Relaxed structures: Fm-3m K2O(110) on P4/nmm BaHBr(001)

3 cells of K2O(110) on 4 of BaHBr(001), with [001] along [110]; the film is strained by +0.9% and −4.9% in the plane and +3.0% along its normal. The learned potential PET-MAD placed the film on the substrate, for up to three pairs of terminations. DFT then relaxed up to 6 Å on each side of the interface, with the rest of the substrate held and the rest of the film rigid, and the same atoms of each slab alone.

The interface (24 Ba, 24 Br, 24 H, 54 K and 27 O atoms), relaxed in r2SCAN+rVV10:
153
Lattice="4.5178 4.5178 0 -9.0355 9.0355 0 0 0 56" pbc="T T F"
Br -2.26 4.52 7.453
Br 2.258 4.52 7.453
Br -6.777 9.038 7.453
Br -2.26 9.038 7.453
Ba 0 2.261 8.627
Ba -4.517 6.779 8.627
Ba 0 6.779 8.627
Ba -4.517 11.296 8.627
H 0 0 10.038
H 2.254 2.257 10.038
H -4.518 4.518 10.038
H 0 4.518 10.038
H -2.264 6.775 10.038
H 2.254 6.775 10.038
H -4.518 9.035 10.038
H -2.264 11.293 10.038
Ba -2.264 4.521 11.456
Ba 2.254 4.521 11.456
Ba -6.781 9.038 11.456
Ba -2.264 9.038 11.456
Br 0 2.259 12.542
Br -4.518 6.777 12.542
Br 0 6.777 12.542
Br -4.518 11.294 12.542
Br -2.259 4.518 14.832
Br 2.259 4.518 14.832
Br -6.777 9.036 14.832
Br -2.259 9.036 14.832
Ba 0 2.259 15.928
Ba -4.518 6.777 15.928
Ba 0 6.777 15.928
Ba -4.518 11.294 15.928
H 0 0 17.356
H -2.259 2.259 17.356
H 2.259 2.259 17.356
H -4.518 4.518 17.356
H 0 4.518 17.356
H -6.777 6.777 17.356
H -2.259 6.777 17.356
H -4.518 9.036 17.356
Ba -2.259 4.518 18.784
Ba 2.259 4.518 18.784
Ba -6.777 9.036 18.784
Ba -2.259 9.036 18.784
Br 0 2.259 19.88
Br -4.518 6.777 19.88
Br 0 6.777 19.88
Br -4.518 11.294 19.88
Br -2.259 4.518 22.17
Br 2.259 4.518 22.17
Br -6.777 9.036 22.17
Br -2.259 9.036 22.17
Ba -4.517 11.293 23.141
Ba -0.07 2.329 23.314
Ba -4.448 6.705 23.315
Ba -0.001 6.776 23.326
H -4.512 9.077 24.61
H -6.733 11.299 24.609
H -2.303 11.286 24.61
H -4.524 13.508 24.609
H 0.032 4.553 24.746
H 2.221 6.746 24.749
H -2.224 6.807 24.745
H -0.032 8.998 24.747
Ba 2.276 4.5 25.936
Ba -6.776 9.033 25.908
Ba -2.274 9.048 25.94
Ba -2.258 4.51 26.943
Br 0.102 2.157 27.087
Br -4.617 6.874 27.093
Br -4.519 11.292 27.291
Br -0.013 6.782 27.634
O -2.25 4.5 29.364
K -1.747 1.82 29.899
K 0.431 3.997 29.898
K -4.929 5.002 29.9
K -2.75 7.176 29.9
K -7.841 7.939 30.177
K -5.69 10.092 30.175
O 0.754 1.496 30.506
O -5.251 7.502 30.51
K -3.367 3.38 32.182
O 1.458 5.314 32.176
K -1.126 5.624 32.19
O -1.433 8.206 32.181
O -4.508 11.275 32.397
K 1.883 2.652 32.477
K 4.118 4.883 32.477
K -4.095 8.633 32.478
K -1.863 10.867 32.48
O -2.245 4.501 34.544
K 0.378 4.168 34.636
K 2.603 6.397 34.631
K -2.577 7.126 34.636
K -0.348 9.351 34.633
O 0.732 1.519 34.743
O -5.227 7.48 34.745
K -5.631 10.15 34.681
K -3.382 12.402 34.684
K -0.351 0.372 36.954
K 1.878 2.603 36.954
K -3.362 3.384 36.954
O 1.516 5.253 36.959
K -1.134 5.614 36.954
K -6.374 6.396 36.954
O -1.495 8.264 36.959
K -4.146 8.626 36.954
O -4.507 11.276 36.959
O 0.763 1.488 39.265
K 0.402 4.137 39.26
O -2.248 4.5 39.265
K 2.631 6.367 39.26
K -2.609 7.149 39.26
O -5.26 7.512 39.265
K -0.381 9.379 39.26
K -5.621 10.16 39.26
K -3.393 12.391 39.26
K -0.351 0.372 41.566
K 1.878 2.603 41.566
K -3.362 3.384 41.566
O 1.516 5.253 41.571
K -1.134 5.614 41.566
K -6.374 6.396 41.566
O -1.495 8.264 41.571
K -4.146 8.626 41.566
O -4.507 11.276 41.571
O 0.763 1.488 43.877
K 0.402 4.137 43.872
O -2.248 4.5 43.877
K 2.631 6.367 43.872
K -2.609 7.149 43.872
O -5.26 7.512 43.877
K -0.381 9.379 43.872
K -5.621 10.16 43.872
K -3.393 12.391 43.872
K -0.359 0.362 46.157
K 1.883 2.606 46.157
K -3.371 3.374 46.157
K -1.129 5.618 46.157
K -6.383 6.386 46.157
K -4.141 8.63 46.157
O 1.512 5.249 46.302
O -1.5 8.261 46.302
O -4.512 11.273 46.302
O 0.763 1.482 48.245
O -2.248 4.494 48.245
O -5.26 7.506 48.245
K 0.336 4.06 48.547
K -2.675 7.072 48.547
K -5.687 10.084 48.547
K -1.811 1.92 48.553
K -4.822 4.932 48.553
K -7.834 7.944 48.553

The strained slab of Fm-3m K2O(110) alone (54 K and 27 O atoms), relaxed in r2SCAN+rVV10:
81
Lattice="4.5178 4.5178 0 -9.0355 9.0355 0 0 0 32" pbc="T T F"
K -1.812 1.919 6.734
K 0.337 4.067 6.735
K -4.825 4.931 6.734
K -2.675 7.078 6.735
K -7.838 7.942 6.739
K -5.687 10.09 6.736
O 0.768 1.487 7.029
O -2.244 4.499 7.027
O -5.256 7.51 7.029
O 1.52 5.252 8.964
O -1.492 8.263 8.964
O -4.504 11.275 8.966
K -0.36 0.362 9.119
K 1.892 2.614 9.118
K -3.372 3.373 9.115
K -1.12 5.624 9.117
K -6.382 6.383 9.118
K -4.131 8.636 9.118
O 0.764 1.486 11.426
K 0.399 4.133 11.383
O -2.247 4.498 11.426
K 2.633 6.368 11.383
K -2.611 7.146 11.382
O -5.259 7.51 11.426
K -0.376 9.38 11.384
K -5.624 10.157 11.381
K -3.389 12.392 11.382
K -0.351 0.371 13.683
K 1.877 2.601 13.683
K -3.363 3.383 13.683
O 1.516 5.251 13.688
K -1.135 5.613 13.683
K -6.375 6.394 13.683
O -1.496 8.263 13.688
K -4.146 8.625 13.683
O -4.508 11.275 13.688
O 0.763 1.487 15.994
K 0.402 4.136 15.989
O -2.249 4.498 15.994
K 2.63 6.366 15.989
K -2.61 7.147 15.989
O -5.261 7.51 15.994
K -0.382 9.378 15.989
K -5.622 10.159 15.989
K -3.393 12.39 15.989
K -0.351 0.371 18.295
K 1.877 2.601 18.295
K -3.363 3.383 18.295
O 1.516 5.251 18.3
K -1.135 5.613 18.295
K -6.375 6.394 18.295
O -1.496 8.263 18.3
K -4.146 8.625 18.295
O -4.508 11.275 18.3
O 0.763 1.487 20.606
K 0.402 4.136 20.601
O -2.249 4.498 20.606
K 2.63 6.366 20.601
K -2.61 7.147 20.601
O -5.261 7.51 20.606
K -0.382 9.378 20.601
K -5.622 10.159 20.601
K -3.393 12.39 20.601
K -0.36 0.361 22.886
K 1.882 2.605 22.886
K -3.372 3.373 22.886
K -1.13 5.617 22.886
K -6.384 6.385 22.886
K -4.141 8.628 22.886
O 1.511 5.248 23.031
O -1.501 8.26 23.031
O -4.513 11.272 23.031
O 0.763 1.481 24.974
O -2.249 4.492 24.974
O -5.261 7.504 24.974
K -1.811 1.919 25.282
K 0.336 4.059 25.276
K -4.823 4.931 25.282
K -2.676 7.071 25.276
K -7.835 7.943 25.282
K -5.688 10.083 25.276
